Relaxed structures: NbPd2

The outermost plane of Nb on both faces of a (110) film of NbPd2 was replaced by Ti, Hf or Ta. The film has 12 atoms in its cell. They relaxed, at the in-plane lattice that an earlier step gave it.

A (110) film of NbPd2, about 9 Å thick, relaxed in PBEsol:
12
Lattice="4.7235 0 0 -2.3618 4.1879 0 0 0 20.0853" pbc="T T F"
Nb 2.362 0 6.553
Pd 0 1.364 6.572
Pd 2.362 2.824 6.572
Nb 0 0 8.833
Pd 2.362 1.352 8.872
Pd 0 2.836 8.872
Pd 0 1.352 11.214
Pd 2.362 2.836 11.214
Nb 2.362 0 11.252
Nb 0 0 13.533
Pd 2.362 1.364 13.514
Pd 0 2.824 13.514

A (110) film of NbPd2, about 9 Å thick, relaxed in r2SCAN:
12
Lattice="4.7235 0 0 -2.3618 4.1879 0 0 0 20.0853" pbc="T T F"
Nb 2.362 0 6.508
Pd 0 1.364 6.534
Pd 2.362 2.824 6.534
Nb 0 0 8.818
Pd 2.362 1.352 8.861
Pd 0 2.836 8.861
Pd 0 1.352 11.225
Pd 2.362 2.836 11.225
Nb 2.362 0 11.268
Nb 0 0 13.578
Pd 2.362 1.364 13.551
Pd 0 2.824 13.551

A (110) film of NbPd2, about 9 Å thick, with Ti for the outermost Nb, relaxed in PBEsol:
12
Lattice="4.7235 0 0 -2.3618 4.1879 0 0 0 19.9786" pbc="T T F"
Pd 0 1.349 6.541
Pd 2.362 2.839 6.541
Ti 2.362 0 6.556
Nb 0 0 8.776
Pd 2.362 1.348 8.81
Pd 0 2.84 8.81
Nb 2.362 0 11.203
Pd 0 1.348 11.169
Pd 2.362 2.84 11.169
Ti 0 0 13.423
Pd 2.362 1.349 13.437
Pd 0 2.839 13.437

A (110) film of NbPd2, about 9 Å thick, with Ti for the outermost Nb, relaxed in r2SCAN:
12
Lattice="4.7235 0 0 -2.3618 4.1879 0 0 0 19.9786" pbc="T T F"
Ti 2.362 0 6.519
Pd 0 1.349 6.5
Pd 2.362 2.839 6.5
Nb 0 0 8.76
Pd 2.362 1.35 8.797
Pd 0 2.838 8.797
Nb 2.362 0 11.219
Pd 0 1.35 11.182
Pd 2.362 2.838 11.182
Ti 0 0 13.459
Pd 2.362 1.349 13.479
Pd 0 2.839 13.479

A (110) film of NbPd2, about 9 Å thick, with Hf for the outermost Nb, relaxed in PBEsol:
12
Lattice="4.7235 0 0 -2.3618 4.1879 0 0 0 19.9786" pbc="T T F"
Hf 2.362 0 6.421
Pd 0 1.36 6.508
Pd 2.362 2.827 6.508
Nb 0 0 8.781
Pd 2.362 1.352 8.812
Pd 0 2.836 8.812
Nb 2.362 0 11.198
Pd 0 1.352 11.166
Pd 2.362 2.836 11.166
Pd 2.362 1.36 13.471
Pd 0 2.827 13.471
Hf 0 0 13.557

A (110) film of NbPd2, about 9 Å thick, with Hf for the outermost Nb, relaxed in r2SCAN:
12
Lattice="4.7235 0 0 -2.3618 4.1879 0 0 0 19.9786" pbc="T T F"
Hf 2.362 0 6.386
Pd 0 1.36 6.463
Pd 2.362 2.828 6.463
Nb 0 0 8.766
Pd 2.362 1.354 8.798
Pd 0 2.834 8.798
Nb 2.362 0 11.213
Pd 0 1.354 11.181
Pd 2.362 2.834 11.181
Pd 2.362 1.36 13.515
Pd 0 2.828 13.515
Hf 0 0 13.593

A (110) film of NbPd2, about 9 Å thick, with Ta for the outermost Nb, relaxed in PBEsol:
12
Lattice="4.7235 0 0 -2.3618 4.1879 0 0 0 19.9786" pbc="T T F"
Ta 2.362 0 6.53
Pd 0 1.364 6.506
Pd 2.362 2.824 6.506
Nb 0 0 8.772
Pd 2.362 1.355 8.814
Pd 0 2.833 8.814
Nb 2.362 0 11.207
Pd 0 1.355 11.164
Pd 2.362 2.833 11.164
Ta 0 0 13.449
Pd 2.362 1.364 13.473
Pd 0 2.824 13.473

A (110) film of NbPd2, about 9 Å thick, with Ta for the outermost Nb, relaxed in r2SCAN:
12
Lattice="4.7235 0 0 -2.3618 4.1879 0 0 0 19.9786" pbc="T T F"
Ta 2.362 0 6.492
Pd 0 1.365 6.469
Pd 2.362 2.823 6.469
Nb 0 0 8.756
Pd 2.362 1.354 8.803
Pd 0 2.834 8.803
Nb 2.362 0 11.223
Pd 0 1.354 11.176
Pd 2.362 2.834 11.176
Ta 0 0 13.487
Pd 2.362 1.365 13.51
Pd 0 2.823 13.51
